Relaxed surfaces of HfScMgRb3O6 (P-6c2)

Miller indices refer to the conventional cell with roughly a = 5.5 Å, c = 12.7 Å. A slab's termination, or an adsorbate's site, needn't be the most stable one. Unless it was free, the lattice is the bulk crystal's, which may come from another functional.

A (0001) slab (4 Hf, 4 Mg, 24 O, 12 Rb and 4 Sc atoms), relaxed in r2SCAN+rVV10:
48
Lattice="5.5932 0 0 0 9.6877 0 0 0 28.6392" pbc="T T F"
Rb 0.644 4.686 8.197
Rb 0.779 8.1 8.192
Rb 2.905 1.6 8.279
O 1.785 6.416 10.003
O 1.743 9.673 10.041
O 4.62 1.613 10.128
O 1.792 3.267 10.052
O 4.571 4.802 10.085
O 4.61 8.155 10.057
Hf 5.517 0.021 11.13
Hf 2.739 4.849 11.073
Mg 5.514 6.462 11.138
Sc 2.75 8.08 11.072
Sc 5.513 3.218 11.154
Mg 2.724 1.627 11.29
O 0.83 1.588 12.249
O 3.644 3.299 12.234
O 0.93 4.819 12.208
O 3.604 6.444 12.163
O 0.875 8.137 12.197
O 3.698 9.66 12.224
Rb 1.82 0.017 14.339
Rb 1.797 3.213 14.344
Rb 4.617 4.861 14.3
Rb 1.78 6.479 14.259
Rb 4.594 8.056 14.296
Rb 4.577 1.635 14.38
O 3.672 3.293 16.442
O 0.902 4.816 16.416
O 3.627 6.432 16.39
O 0.848 8.143 16.405
O 3.727 9.663 16.431
O 0.808 1.601 16.476
Mg 5.521 6.471 17.35
Mg 2.717 1.618 17.501
Hf 2.721 4.865 17.51
Sc 2.716 8.062 17.485
Hf 5.535 0.005 17.566
Sc 5.546 3.236 17.567
O 1.823 6.457 18.511
O 4.581 1.572 18.637
O 1.813 3.311 18.583
O 4.539 4.829 18.598
O 4.589 8.111 18.587
O 1.774 9.646 18.554
Rb 3.575 3.256 20.448
Rb 0.109 6.444 20.361
Rb 3.441 9.53 20.443

A (0001) slab (8 Hf, 8 Mg, 48 O, 24 Rb and 8 Sc atoms), relaxed in r2SCAN+rVV10 with the first 54 atoms held:
96
Lattice="5.5932 0 0 0 9.6877 0 0 0 41.3783" pbc="T T F"
Rb 1.891 0.016 14.32
Rb 4.634 1.63 14.32
Rb 1.865 3.198 14.32
Rb 4.688 4.86 14.32
Rb 1.837 6.473 14.32
Rb 4.662 8.042 14.32
O 0.884 1.588 16.423
O 3.73 3.284 16.423
O 0.98 4.816 16.423
O 3.681 6.432 16.423
O 0.933 8.128 16.423
O 3.776 9.659 16.423
Hf 0 0 17.504
Mg 2.797 1.615 17.504
Sc 0 3.229 17.504
Hf 2.797 4.844 17.504
Mg 0 6.458 17.504
Sc 2.797 8.073 17.504
O 4.709 1.588 18.585
O 1.864 3.284 18.585
O 4.614 4.816 18.585
O 1.913 6.432 18.585
O 4.66 8.128 18.585
O 1.817 9.659 18.585
Rb 3.702 0.016 20.689
Rb 0.959 1.63 20.689
Rb 3.728 3.198 20.689
Rb 0.906 4.86 20.689
Rb 3.756 6.473 20.689
Rb 0.932 8.042 20.689
O 4.709 1.588 22.793
O 1.864 3.284 22.793
O 4.614 4.816 22.793
O 1.913 6.432 22.793
O 4.66 8.128 22.793
O 1.817 9.659 22.793
Hf 0 0 23.874
Mg 2.797 1.615 23.874
Sc 0 3.229 23.874
Hf 2.797 4.844 23.874
Mg 0 6.458 23.874
Sc 2.797 8.073 23.874
O 0.884 1.588 24.955
O 3.73 3.284 24.955
O 0.98 4.816 24.955
O 3.681 6.432 24.955
O 0.933 8.128 24.955
O 3.776 9.659 24.955
Rb 1.891 0.016 27.059
Rb 4.634 1.63 27.059
Rb 1.865 3.198 27.059
Rb 4.688 4.86 27.059
Rb 1.837 6.473 27.059
Rb 4.662 8.042 27.059
Rb 0.712 4.686 8.2
Rb 0.846 8.088 8.194
Rb 2.968 1.593 8.273
O 1.853 6.411 10.01
O 1.81 9.664 10.04
O 4.685 1.605 10.123
O 1.86 3.264 10.051
O 4.637 4.801 10.089
O 4.676 8.144 10.06
Hf 5.584 0.011 11.124
Sc 5.581 3.215 11.148
Hf 2.806 4.847 11.082
Sc 2.815 8.07 11.081
Mg 5.583 6.456 11.151
Mg 2.789 1.621 11.277
O 0.898 1.582 12.239
O 3.713 3.291 12.231
O 0.995 4.812 12.213
O 3.669 6.438 12.176
O 0.94 8.132 12.202
O 3.766 9.654 12.221
O 3.695 6.426 29.139
O 0.916 8.135 29.147
O 0.872 1.594 29.202
O 3.736 3.288 29.176
O 0.969 4.81 29.157
O 3.792 9.656 29.166
Mg 5.586 6.465 30.101
Mg 2.786 1.612 30.227
Sc 2.784 8.059 30.23
Hf 0.009 0.004 30.297
Sc 0.019 3.226 30.297
Hf 2.787 4.855 30.254
O 1.879 3.3 31.318
O 4.607 4.82 31.338
O 1.889 6.449 31.255
O 4.656 8.108 31.327
O 1.841 9.644 31.289
O 4.649 1.568 31.368
Rb 0.172 6.437 33.105
Rb 3.642 3.244 33.185
Rb 3.508 9.53 33.179
